Relaxed structures: P-6m2 WN(0001) on P42/mbc SeO2(100)

6 cells of WN(0001) on 1 of SeO2(100), with [10-10] along [001]; the film is strained by +2.7% and −3.4% in the plane and +0.4% along its normal. The learned potential PET-MAD placed the film on the substrate, for up to three pairs of terminations. DFT then relaxed up to 6 Å on each side of the interface, with the rest of the substrate held and the rest of the film rigid, and the same atoms of each slab alone.

The interface (24 N, 40 O, 20 Se and 24 W atoms), relaxed in r2SCAN+rVV10:
108
Lattice="5.0592 0 0 0 8.2437 0 0 0 46.08" pbc="T T F"
O 5.044 2.524 6.634
Se 5.049 2.302 8.207
O 1.252 0.961 8.393
O 3.795 0.953 8.407
O 2.537 3.682 8.566
Se 2.529 5.262 8.924
Se 2.516 1.067 9.63
O 1.21 5.241 10.133
O 2.512 7.723 10.09
O 3.812 5.259 10.178
Se 5.05 6.588 10.314
O 5.055 1.466 10.978
O 0.01 6.756 11.924
Se 5.058 1.723 12.581
O 1.27 3.013 12.642
O 3.791 3.016 12.644
O 2.53 0.502 12.93
Se 2.53 7.13 13.214
Se 2.53 3.008 13.932
O 2.53 4.624 14.217
Se 0 5.824 14.52
O 1.265 7.114 14.504
O 3.794 7.114 14.504
O 0 2.704 15.132
O 0 5.539 16.137
Se 0 2.42 16.748
O 1.265 1.13 16.764
O 3.794 1.13 16.764
O 2.53 3.619 17.052
Se 2.53 5.236 17.336
Se 2.53 1.114 18.054
O 2.53 7.741 18.339
O 1.265 5.252 18.626
O 3.794 5.252 18.626
Se 0 6.542 18.642
O 0 1.418 19.254
O 0 6.826 20.259
Se 0 1.702 20.87
O 1.265 2.992 20.886
O 3.794 2.992 20.886
O 2.53 0.502 21.174
Se 2.53 7.13 21.458
Se 2.53 3.008 22.176
O 2.572 4.606 22.494
O 1.263 7.169 22.707
O 3.79 7.135 22.76
Se 0.028 5.845 22.864
O 4.7 2.044 23.587
O 0.073 5.672 24.46
Se 4.597 0.994 24.838
O 1.734 3.211 24.991
O 0.987 0.448 25.254
Se 2.835 4.245 25.554
O 3.764 3.183 26.67
O 1.93 5.024 26.902
Se 2.613 2.062 27.719
Se 4.61 6.016 28.002
O 4.06 1.13 28.08
O 1.975 7.644 28.199
W 2.241 5.555 28.698
O 0.206 2.965 29.277
W 1.866 8.079 29.911
W 2.044 3.047 30.043
W 4.131 4.358 30.044
W 4.354 1.279 30.055
W 4.549 6.952 30.274
N 1.047 1.397 31.553
N 3.626 2.797 31.6
N 3.614 0.062 31.699
N 1.126 4.164 31.722
N 3.666 5.533 31.749
N 1.099 6.952 31.705
W 1.918 0.085 32.973
W 4.526 1.431 33.005
W 1.948 2.768 32.971
W 4.532 4.161 33.004
W 1.964 5.546 32.969
W 4.515 6.931 33.06
N 3.626 2.798 34.439
N 1.113 4.159 34.439
N 3.632 5.537 34.446
N 1.109 6.928 34.439
N 3.63 0.062 34.47
N 1.102 1.427 34.457
W 1.979 0.05 35.877
W 4.508 1.424 35.877
W 1.979 2.798 35.877
W 4.508 4.172 35.877
W 1.979 5.546 35.877
W 4.508 6.92 35.877
N 3.628 0.049 37.247
N 1.098 1.423 37.247
N 3.628 2.797 37.247
N 1.098 4.171 37.247
N 3.628 5.545 37.247
N 1.098 6.919 37.247
W 1.891 0.05 38.786
W 4.42 1.424 38.786
W 1.891 2.798 38.786
W 4.42 4.172 38.786
W 1.891 5.546 38.786
W 4.42 6.92 38.786
N 3.527 0.051 39.913
N 0.997 1.425 39.913
N 3.527 2.799 39.913
N 0.997 4.173 39.913
N 3.527 5.547 39.913
N 0.997 6.921 39.913

The strained slab of P-6m2 WN(0001) alone (24 N and 24 W atoms), relaxed in r2SCAN+rVV10:
48
Lattice="5.0592 0 0 0 8.2437 0 0 0 23.04" pbc="T T F"
W 4.696 1.117 6.64
W 2.167 2.49 6.64
W 4.696 3.864 6.64
W 2.166 5.238 6.64
W 4.696 6.612 6.64
W 2.167 7.986 6.64
N 1.236 1.116 8.069
N 3.766 2.49 8.068
N 1.236 3.864 8.069
N 3.766 5.238 8.068
N 1.236 6.612 8.068
N 3.766 7.986 8.068
W 4.629 1.116 9.462
W 2.1 2.49 9.462
W 4.629 3.864 9.462
W 2.1 5.238 9.462
W 4.629 6.612 9.462
W 2.1 7.986 9.462
N 1.244 1.116 10.926
N 3.773 2.49 10.926
N 1.243 3.864 10.926
N 3.773 5.238 10.926
N 1.243 6.612 10.926
N 3.773 7.986 10.926
W 4.655 1.116 12.346
W 2.125 2.49 12.346
W 4.655 3.864 12.346
W 2.125 5.238 12.346
W 4.655 6.612 12.346
W 2.125 7.986 12.346
N 1.245 1.116 13.716
N 3.774 2.49 13.716
N 1.245 3.864 13.716
N 3.774 5.238 13.716
N 1.245 6.612 13.716
N 3.774 7.986 13.716
W 4.567 1.116 15.255
W 2.037 2.49 15.255
W 4.567 3.864 15.255
W 2.037 5.238 15.255
W 4.567 6.612 15.255
W 2.037 7.986 15.255
N 1.143 1.118 16.382
N 3.673 2.492 16.382
N 1.143 3.865 16.382
N 3.673 5.239 16.382
N 1.143 6.613 16.382
N 3.673 7.987 16.382
